Relaxed point defects in SbB3O6 (C2)

Each is one defect in a periodic cell, named by the atoms that it adds and removes. Nearby atoms may have rearranged, and its site needn't be the most stable one. Unless it was free, the lattice is the bulk crystal's, which may come from another functional.

Sb in place of one O atom (B24O47Sb9, charge +4, atomic moments summing to 0.7 μB), loosely relaxed in r2SCAN:
80
Lattice="-5.4426 -5.0161 -6.1398 -5.4426 5.0161 -6.1398 8.8008 -5.0161 -6.2543" pbc="T T T"
B 0.671 -3.762 -15.395
O -0.412 -4.617 -15.093
O 0.939 -7.945 -14.363
O 0.991 -2.813 -14.273
O -2.531 -5.391 -14.246
B -1.406 -4.567 -14.164
B -5.017 -2.116 -14.233
O 1.97 -6.193 -13.257
O 2.028 -1.051 -13.172
O -5.028 -1.408 -13.059
O -1.414 -3.789 -13.041
Sb -7.142 -2.428 -12.475
Sb 3.382 -9.886 -12.362
Sb -3.729 -4.996 -12.313
Sb -3.767 -0.021 -12.305
Sb -0.321 -2.405 -12.188
O 1.097 -3.872 -11.757
O -2.583 -1.452 -11.614
B 4.526 -2.059 -10.588
B 1.157 -4.569 -10.549
B 1.062 0.445 -10.506
O 2.318 -5.32 -10.378
O -1.395 -2.956 -10.395
B -2.561 -2.157 -10.443
O -4.951 -0.463 -10.401
O 2.224 -0.341 -10.437
B -6.008 0.439 -10.429
B 4.685 -7.241 -10.298
O 3.561 -7.22 -9.7
O 0.172 -4.632 -9.645
O 3.691 -2.088 -9.564
O 0.07 0.303 -9.601
O -3.485 -2.204 -9.481
O -6.887 0.478 -9.355
B 2.455 -6.297 -9.288
B -0.987 -3.894 -9.275
B 6.102 -3.842 -9.264
B 2.555 -1.244 -9.282
B -1.062 1.103 -9.298
B -4.622 -1.379 -9.236
O 1.318 -7.115 -9.081
O 4.903 -4.705 -9.028
O 1.428 -2.103 -9.024
O -2.205 0.303 -8.954
O -2.087 -4.728 -8.938
O -5.775 -2.179 -8.946
O 2.892 -5.564 -8.07
O -4.242 -5.349 -8.068
O -0.608 -2.967 -8.102
B -6.767 -2.076 -8.057
B 0.511 -2.084 -8.067
O -4.315 -0.43 -8.078
O -0.687 2.024 -8.115
B 3.974 -4.693 -7.999
B -3.068 -4.592 -8.016
B -3.117 0.293 -7.988
B -6.739 3.189 -8.016
Sb -6.178 0.635 -7.124
O 4.054 -3.987 -6.864
O -3.004 -3.823 -6.888
O 0.465 -1.366 -6.903
O -2.964 0.923 -6.745
Sb -1.679 -2.482 -6.35
Sb 5.121 -2.489 -6.1
O 6.491 -3.769 -5.47
O 2.863 -1.417 -5.469
O -4.266 3.654 -5.48
O -0.639 -3.865 -5.43
O -0.562 1.304 -5.404
Sb -4.162 0.133 -5.051
O 4.003 -2.981 -4.274
B 2.872 -2.122 -4.299
B -0.595 0.477 -4.318
O -3.238 1.896 -4.323
O -3.011 -2.906 -4.198
O 0.513 -0.364 -4.246
O -1.653 0.321 -3.464
O 1.961 -2.133 -3.32
B 0.858 -1.241 -3.062
O -0.311 -2.041 -2.757

Sb in place of one O atom (B24O47Sb9, charge -2, atomic moments summing to 0.5 μB), loosely relaxed in r2SCAN:
80
Lattice="-5.4426 -5.0161 -6.1398 -5.4426 5.0161 -6.1398 8.8008 -5.0161 -6.2543" pbc="T T T"
B 0.674 -4.054 -15.337
O -3.926 -2.222 -15.04
O -0.411 -4.899 -14.908
O -2.684 -5.328 -14.317
O 0.975 -3.006 -14.26
O -6.108 -2.879 -14.31
O 0.998 -7.706 -14.22
B -4.925 -2.155 -14.172
B -1.478 -4.641 -14.14
O 2.138 -1.334 -13.162
O 2.087 -6.101 -12.999
O -1.487 -3.836 -13.035
O -4.903 -1.5 -12.982
Sb -7.356 -2.335 -12.456
Sb -0.156 -7.274 -12.428
Sb -3.903 -4.859 -12.409
Sb -0.169 -2.566 -12.295
Sb -3.822 -0.071 -12.196
O -6.571 0.238 -11.717
O 0.96 -4.018 -11.566
O -2.502 -1.381 -11.534
B 1.073 0.594 -10.614
B 4.561 -1.983 -10.536
O 2.167 -0.272 -10.53
B -6.245 -0.094 -10.464
B 1.102 -4.715 -10.374
O -1.354 -3.02 -10.423
B -2.465 -2.162 -10.412
O -5.014 -0.784 -10.438
B 4.746 -7.255 -10.324
O 2.236 -5.459 -10.254
O 0.079 0.509 -9.726
O 3.56 -2.044 -9.637
O 3.755 -7.24 -9.421
O 0.132 -4.724 -9.433
O -3.365 -2.225 -9.431
B 2.438 -1.193 -9.378
B -1.038 1.342 -9.394
O -6.953 0.165 -9.343
B 2.63 -6.344 -9.172
B -1.012 -3.893 -9.232
B 6.1 -3.606 -9.232
O -2.142 0.488 -9.151
O 1.276 -2.018 -9.11
B -4.504 -1.372 -9.148
O -2.148 -4.747 -8.981
O 5.006 -4.482 -8.871
O -5.561 -2.175 -8.604
O -4.199 -0.229 -8.338
B -3.16 0.636 -8.282
B -3.135 -4.654 -8.071
O -0.711 -2.921 -8.131
B 0.339 -1.989 -8.145
O 2.978 -5.443 -7.972
B -6.703 2.874 -8.013
B 4.034 -4.5 -7.947
B -6.614 -1.901 -7.813
O -3.234 1.577 -7.282
O 0.308 -1.147 -7.072
O -3.14 -3.924 -6.946
O 3.996 -3.685 -6.852
Sb -5.583 0.644 -6.363
Sb -5.406 -4.915 -6.306
Sb -1.693 -2.795 -5.997
O 6.533 -3.615 -5.57
O 2.792 -1.217 -5.594
Sb -3.44 -0.72 -5.45
O -0.761 1.278 -5.498
O -4.231 3.773 -5.443
B 2.85 -1.973 -4.458
O 4.049 -2.679 -4.321
O 0.388 -0.316 -4.337
B -0.726 0.558 -4.332
O -3.122 -3.304 -4.13
O -3.07 2.29 -4.136
O 1.821 -2.135 -3.606
O -1.511 0.643 -3.252
B 0.723 -1.286 -3.23
O -0.434 -2.08 -2.935
O 1.149 -0.45 -2.036

Sb in place of one B atom (B23O48Sb9, charge +2), loosely relaxed in r2SCAN:
80
Lattice="-5.4426 -5.0161 -6.1398 -5.4426 5.0161 -6.1398 8.8008 -5.0161 -6.2543" pbc="T T T"
O -0.462 -4.599 -15.145
O 0.797 -2.502 -14.578
O -2.549 -5.408 -14.263
B -1.429 -4.544 -14.205
O -6.185 -2.86 -14.223
B -5.066 -2.002 -14.171
O -1.449 -3.794 -13.067
O 2.138 -1.288 -13.095
O 2.322 -6.571 -13.033
O -5.032 -1.302 -13.002
Sb -3.734 -5.007 -12.416
Sb -7.344 -2.452 -12.372
Sb 3.384 -9.963 -12.332
Sb -0.187 -7.43 -12.208
Sb -0.329 -2.403 -12.212
Sb -3.862 0.071 -12.214
O 0.982 -3.796 -11.726
O -2.589 -1.363 -11.63
B 1.05 -4.553 -10.588
O 2.202 -5.333 -10.48
B -2.535 -2.08 -10.472
B 4.606 -2.076 -10.509
B 1.051 0.435 -10.474
O -1.38 -2.893 -10.429
O -4.944 -0.453 -10.362
O 2.211 -0.367 -10.437
B -6.069 0.379 -10.406
Sb 5.201 -6.396 -9.943
O 0.082 -4.67 -9.664
O 3.662 -2.139 -9.564
O -3.421 -2.152 -9.486
O 0.144 0.424 -9.483
O 3.543 -7.068 -9.39
O -6.952 0.407 -9.376
B 2.405 -6.187 -9.262
B -1.029 -3.878 -9.312
B 6.069 -3.772 -9.314
B 2.536 -1.293 -9.301
B -8.143 1.157 -9.329
B -4.573 -1.36 -9.213
B -1.026 1.221 -9.239
O 1.384 -2.121 -9.064
O 1.27 -7.012 -9.024
O -2.172 -4.688 -9.045
O -5.687 -2.221 -8.962
O -2.154 0.374 -8.969
O 4.882 -4.654 -8.898
O 6.559 -3.089 -8.166
O -4.26 -5.44 -8.139
O 2.694 -5.21 -8.114
B -3.128 -4.633 -8.1
O -0.633 -3.01 -8.122
B 0.501 -2.158 -8.067
O -4.24 -0.419 -8.079
B -3.147 0.485 -8.073
B 3.815 -4.435 -7.983
B -6.572 -2.238 -7.957
B -6.685 3.067 -8.007
O -3.076 -3.897 -6.952
O -3.24 1.369 -7.04
O 3.951 -3.64 -6.928
O 0.568 -1.494 -6.88
Sb -1.778 -2.569 -6.316
Sb -5.479 0.113 -6.345
O -0.679 -3.992 -5.469
O 6.406 -3.901 -5.51
O 2.996 -1.254 -5.47
O -0.837 1.035 -5.531
O -3.942 -0.76 -5.419
O -4.194 3.694 -5.388
B -0.762 0.238 -4.457
O -2.966 -3.06 -4.411
B 2.938 -2.047 -4.359
O 4.083 -2.882 -4.283
O 0.397 -0.468 -4.289
O -3.086 2.081 -4.175
O -1.883 0.062 -3.565
O 1.943 -2.168 -3.479
B 0.832 -1.335 -3.12
O -0.292 -2.164 -2.772

Sb in place of one B atom (B23O48Sb9, charge +1, atomic moments summing to 0.8 μB), loosely relaxed in r2SCAN:
80
Lattice="-5.4426 -5.0161 -6.1398 -5.4426 5.0161 -6.1398 8.8008 -5.0161 -6.2543" pbc="T T T"
O -0.452 -4.797 -15.133
O 1.008 -7.831 -14.305
O 0.993 -3.014 -14.336
B -1.44 -4.673 -14.232
O -6.193 -2.801 -14.245
B -5.047 -1.988 -14.162
O -1.441 -3.931 -13.083
O 2.152 -1.427 -13.117
O 2.288 -6.42 -13.013
O -5.006 -1.289 -12.994
Sb -3.785 -4.974 -12.464
Sb -7.345 -2.355 -12.377
Sb -0.198 -7.329 -12.268
Sb -0.264 -2.533 -12.318
Sb -3.792 0.048 -12.189
O 1.001 -3.885 -11.678
O -2.564 -1.418 -11.62
B 4.556 -1.99 -10.576
B 1.067 -4.606 -10.521
B -2.489 -2.127 -10.457
O 2.129 -0.349 -10.508
B 0.995 0.476 -10.538
O 2.239 -5.353 -10.416
O -1.364 -2.971 -10.44
O -4.9 -0.55 -10.364
B -6.058 0.227 -10.422
Sb 5.254 -6.427 -9.926
O 3.554 -2.143 -9.699
O 0.091 -4.716 -9.604
O 0.11 0.493 -9.528
O -3.346 -2.154 -9.431
B 2.446 -1.29 -9.383
O -6.947 0.164 -9.418
O 3.582 -7.096 -9.343
B -1.035 -3.91 -9.29
B 6.076 -3.605 -9.324
B -1.051 1.297 -9.27
B 2.466 -6.206 -9.203
B -4.515 -1.377 -9.163
B -8.091 0.995 -9.217
O 1.288 -2.103 -9.112
O 1.325 -7.03 -8.976
O -2.18 -4.729 -9.011
O 4.87 -4.47 -8.969
O -2.175 0.445 -8.997
O -5.613 -2.241 -8.839
O 2.829 -0.433 -8.186
O 2.77 -5.211 -8.074
B -3.153 -4.656 -8.087
O -0.673 -3.029 -8.106
B 0.438 -2.157 -8.083
O -4.223 -0.374 -8.073
B -3.13 0.517 -8.06
B 3.848 -4.341 -8.028
B -6.667 2.847 -7.999
B -6.591 -2.103 -7.926
O 3.914 -3.513 -6.978
O -3.18 1.355 -6.984
O -3.121 -3.93 -6.93
O 0.525 -1.484 -6.899
Sb -5.416 0.162 -6.255
Sb -5.498 -4.958 -6.213
Sb -1.806 -2.667 -6.207
O 6.336 -3.863 -5.579
O -0.669 -4.109 -5.469
O 2.944 -1.203 -5.494
O -3.978 -0.942 -5.464
O -0.746 1.237 -5.502
O -4.229 3.794 -5.445
B 2.896 -2.002 -4.388
B -0.7 0.483 -4.379
O -2.937 -3.199 -4.296
O 4.049 -2.814 -4.299
O 0.395 -0.369 -4.315
O -3.092 2.231 -4.222
O 1.883 -2.135 -3.527
O -1.697 0.432 -3.425
B 0.768 -1.294 -3.185
O -0.365 -2.144 -2.886
O 1.137 -0.429 -2.015
